Relaxed structures: Fm-3m SrTe(100) on P-3m1 BaMg2Sb2(10-11)

4 cells of SrTe(100) on 2 of BaMg2Sb2(10-11), with [011] along [1-210]; the film is strained by +1.1% and −3.3% in the plane and +0.5% along its normal. The learned potential PET-MAD placed the film on the substrate, for up to three pairs of terminations. DFT then relaxed up to 6 Å on each side of the interface, with the rest of the substrate held and the rest of the film rigid, and the same atoms of each slab alone.

The interface (12 Ba, 24 Mg, 24 Sb, 24 Sr and 24 Te atoms), relaxed in r2SCAN+rVV10:
108
Lattice="4.7759 0 0 0 18.277 0 0 0 53.76" pbc="T T F"
Mg 2.39 4.942 7.244
Mg 0.002 14.08 7.244
Sb 0.003 6.345 7.602
Sb 2.391 15.484 7.602
Ba 2.39 8.935 7.827
Ba 0.003 18.073 7.827
Sb 2.39 2.319 8.079
Sb 0.002 11.457 8.079
Mg 0.003 3.673 8.98
Mg 2.391 12.811 8.98
Mg 0.003 6.783 10.469
Mg 2.391 15.921 10.469
Sb 2.388 8.212 11.28
Sb 0 17.351 11.28
Ba 2.388 1.651 11.547
Ba 0 10.789 11.547
Sb 0 4.226 11.786
Sb 2.388 13.364 11.786
Mg 2.388 5.632 12.619
Mg 0 14.771 12.619
Mg 2.388 8.68 14.164
Mg 0 17.818 14.164
Sb 2.388 0.948 14.996
Sb 0 10.086 14.996
Ba 0 3.523 15.235
Ba 2.388 12.661 15.235
Sb 2.388 6.098 15.475
Sb 0 15.236 15.475
Mg 0 7.504 16.307
Mg 2.388 16.642 16.307
Mg 2.388 1.413 17.852
Mg 0 10.552 17.852
Sb 0 2.82 18.684
Sb 2.388 11.958 18.684
Ba 2.388 5.395 18.924
Ba 0 14.533 18.924
Sb 0 7.97 19.163
Sb 2.388 17.108 19.163
Mg 0 0.237 19.995
Mg 2.388 9.376 19.995
Mg 0 3.285 21.54
Mg 2.388 12.424 21.54
Sb 2.388 4.692 22.373
Sb 0 13.83 22.373
Ba 4.744 7.259 22.632
Ba 2.42 16.399 22.631
Sb 0.072 0.699 22.839
Sb 2.313 9.839 22.838
Mg 4.681 11.247 23.65
Mg 2.483 2.108 23.65
Mg 2.424 5.206 25.19
Mg 4.748 14.347 25.19
Sb 4.685 6.592 26.137
Sb 2.48 15.729 26.136
Ba 0.209 0.015 26.299
Ba 2.175 9.159 26.299
Sb 2.646 2.574 26.482
Sb 4.516 11.712 26.48
Mg 0.272 3.996 27.124
Mg 2.114 13.133 27.127
Sr 3.658 6.65 29.622
Sr 3.508 15.788 29.633
Te 1.035 18.069 29.749
Sr 3.375 2.056 29.846
Te 1.352 8.931 29.751
Sr 3.789 11.194 29.845
Te 1.068 4.338 29.88
Te 1.318 13.48 29.882
Te 3.538 2.065 33.136
Te 3.582 6.634 33.054
Sr 1.228 8.904 33.103
Te 3.624 11.202 33.135
Te 3.58 15.775 33.055
Sr 1.161 18.045 33.102
Sr 1.162 4.361 33.156
Sr 1.227 13.498 33.158
Sr 3.58 2.062 36.447
Te 1.193 4.347 36.447
Sr 3.58 6.631 36.447
Te 1.193 8.916 36.447
Sr 3.58 11.201 36.447
Te 1.193 13.485 36.447
Sr 3.58 15.77 36.447
Te 1.193 18.055 36.447
Te 3.58 2.062 39.805
Sr 1.193 4.347 39.805
Te 3.58 6.631 39.805
Sr 1.193 8.916 39.805
Te 3.58 11.201 39.805
Sr 1.193 13.485 39.805
Te 3.58 15.77 39.805
Sr 1.193 18.055 39.805
Te 1.196 4.351 43.119
Te 1.196 8.921 43.119
Te 1.196 13.49 43.119
Te 1.196 18.059 43.119
Sr 3.586 2.066 43.164
Sr 3.586 6.635 43.164
Sr 3.586 11.205 43.164
Sr 3.586 15.774 43.164
Sr 1.198 4.35 46.386
Sr 1.198 8.919 46.386
Sr 1.198 13.489 46.386
Sr 1.198 18.058 46.386
Te 3.585 2.067 46.516
Te 3.585 6.636 46.516
Te 3.585 11.205 46.516
Te 3.585 15.774 46.516

The strained slab of Fm-3m SrTe(100) alone (24 Sr and 24 Te atoms), relaxed in r2SCAN+rVV10:
48
Lattice="4.7759 0 0 0 18.277 0 0 0 30.24" pbc="T T F"
Te 1.196 4.351 6.731
Te 1.196 8.92 6.731
Te 1.196 13.489 6.731
Te 1.196 18.058 6.731
Sr 3.586 2.064 6.861
Sr 3.586 6.634 6.861
Sr 3.586 11.203 6.861
Sr 3.586 15.772 6.861
Te 3.582 2.065 10.127
Sr 1.195 4.348 10.082
Te 3.582 6.634 10.127
Sr 1.195 8.918 10.082
Te 3.582 11.204 10.127
Sr 1.195 13.487 10.082
Te 3.582 15.773 10.127
Sr 1.195 18.056 10.082
Sr 3.58 2.062 13.44
Te 1.193 4.347 13.44
Sr 3.58 6.631 13.44
Te 1.193 8.916 13.44
Sr 3.58 11.201 13.44
Te 1.193 13.485 13.44
Sr 3.58 15.77 13.44
Te 1.193 18.055 13.44
Te 3.58 2.062 16.798
Sr 1.193 4.347 16.798
Te 3.58 6.631 16.798
Sr 1.193 8.916 16.798
Te 3.58 11.201 16.798
Sr 1.193 13.485 16.798
Te 3.58 15.77 16.798
Sr 1.193 18.055 16.798
Te 1.196 4.351 20.112
Te 1.196 8.921 20.112
Te 1.196 13.49 20.112
Te 1.196 18.059 20.112
Sr 3.586 2.066 20.157
Sr 3.586 6.635 20.157
Sr 3.586 11.205 20.157
Sr 3.586 15.774 20.157
Sr 1.198 4.35 23.379
Sr 1.198 8.919 23.379
Sr 1.198 13.489 23.379
Sr 1.198 18.058 23.379
Te 3.585 2.067 23.509
Te 3.585 6.636 23.509
Te 3.585 11.205 23.509
Te 3.585 15.774 23.509
